Relaxed surfaces of CuPt2Si2 (P-3m1)

Miller indices refer to the conventional cell with roughly a = 4.1 Å, c = 4.9 Å. A slab's termination, or an adsorbate's site, needn't be the most stable one. Unless it was free, the lattice is the bulk crystal's, which may come from another functional.

A (0001) slab (2 Cu, 4 Pt and 4 Si atoms), relaxed in r2SCAN:
10
Lattice="4.0921 0 0 -2.0461 3.5439 0 0 0 22.746" pbc="T T F"
Si 0 2.363 7.287
Pt 2.046 1.181 7.712
Cu 0 0 8.794
Pt 0 2.363 9.927
Si 2.046 1.181 10.373
Si 0 2.363 12.373
Pt 2.046 1.181 12.819
Cu 0 0 13.952
Pt 0 2.363 15.034
Si 2.046 1.181 15.459

A (0001) slab with H2O added as an adsorbate (6 Cu, 2 H, 1 O, 12 Pt and 12 Si atoms), relaxed in r2SCAN with the first 15 atoms held:
33
Lattice="0 7.0878 0 -6.1382 3.5439 0 0 0 22.746" pbc="T T F"
Si -4.092 2.363 6.037
Si 0 2.363 6.037
Si -2.046 5.907 6.037
Pt -2.046 1.181 6.462
Pt -4.092 4.725 6.462
Pt 0 4.725 6.462
Cu 0 0 7.544
Cu -2.046 3.544 7.544
Cu -4.092 7.088 7.544
Pt -4.092 2.363 8.677
Pt 0 2.363 8.677
Pt -2.046 5.907 8.677
Si -2.046 1.181 9.123
Si -4.092 4.725 9.123
Si 0 4.725 9.123
Si -0.029 2.357 11.118
Si -2.075 5.897 11.132
Si -4.118 9.438 11.118
Pt -4.126 4.712 11.564
Pt -0.025 4.718 11.586
Pt -2.071 8.262 11.586
Cu -2.063 3.54 12.712
Cu -4.109 7.085 12.711
Cu -0.03 7.076 12.725
Pt -4.104 2.381 13.789
Pt -6.133 5.895 13.786
Pt -2.084 5.89 13.809
Si -0.014 4.723 14.2
Si -2.059 8.266 14.201
Si -4.099 4.727 14.314
O -4.441 4.532 16.314
H -4.552 3.564 16.361
H -5.337 4.913 16.352

A (0001) slab with NH3 added as an adsorbate (6 Cu, 3 H, 1 N, 12 Pt and 12 Si atoms), relaxed in r2SCAN with the first 15 atoms held:
34
Lattice="0 7.0878 0 -6.1382 3.5439 0 0 0 22.746" pbc="T T F"
Si -4.092 2.363 6.037
Si 0 2.363 6.037
Si -2.046 5.907 6.037
Pt -2.046 1.181 6.462
Pt -4.092 4.725 6.462
Pt 0 4.725 6.462
Cu 0 0 7.544
Cu -2.046 3.544 7.544
Cu -4.092 7.088 7.544
Pt -4.092 2.363 8.677
Pt 0 2.363 8.677
Pt -2.046 5.907 8.677
Si -2.046 1.181 9.123
Si -4.092 4.725 9.123
Si 0 4.725 9.123
Si -0.027 2.378 11.12
Si -2.072 5.929 11.121
Si -4.124 9.461 11.121
Pt -2.076 1.202 11.589
Pt -4.117 4.739 11.559
Pt -0.032 4.741 11.589
Cu -0.027 0.015 12.715
Cu -2.068 3.557 12.73
Cu -4.119 7.104 12.715
Pt -4.117 2.397 13.793
Pt -0.001 2.363 13.8
Pt -2.088 5.911 13.793
Si -2.068 1.197 14.196
Si -0.024 4.737 14.196
Si -4.112 4.737 14.326
N -4.113 4.737 16.304
H -4.946 4.258 16.634
H -3.282 4.257 16.639
H -4.114 5.699 16.634

A (0001) slab (6 Cu, 12 Pt and 12 Si atoms), relaxed in r2SCAN with the first 15 atoms held:
30
Lattice="0 7.0878 0 -6.1382 3.5439 0 0 0 22.746" pbc="T T F"
Si -4.092 2.363 6.037
Si 0 2.363 6.037
Si -2.046 5.907 6.037
Pt -2.046 1.181 6.462
Pt -4.092 4.725 6.462
Pt 0 4.725 6.462
Cu 0 0 7.544
Cu -2.046 3.544 7.544
Cu -4.092 7.088 7.544
Pt -4.092 2.363 8.677
Pt 0 2.363 8.677
Pt -2.046 5.907 8.677
Si -2.046 1.181 9.123
Si -4.092 4.725 9.123
Si 0 4.725 9.123
Si -0.036 2.383 11.136
Si -2.081 5.929 11.136
Si -4.129 9.469 11.136
Pt -2.083 1.203 11.577
Pt -4.128 4.746 11.58
Pt -0.038 4.746 11.577
Cu -0.036 0.02 12.707
Cu -2.081 3.564 12.711
Cu -4.128 7.109 12.707
Pt -4.128 2.382 13.785
Pt -0.035 2.383 13.786
Pt -2.081 5.927 13.785
Si -2.082 1.202 14.214
Si -4.127 4.746 14.21
Si -0.036 4.746 14.214
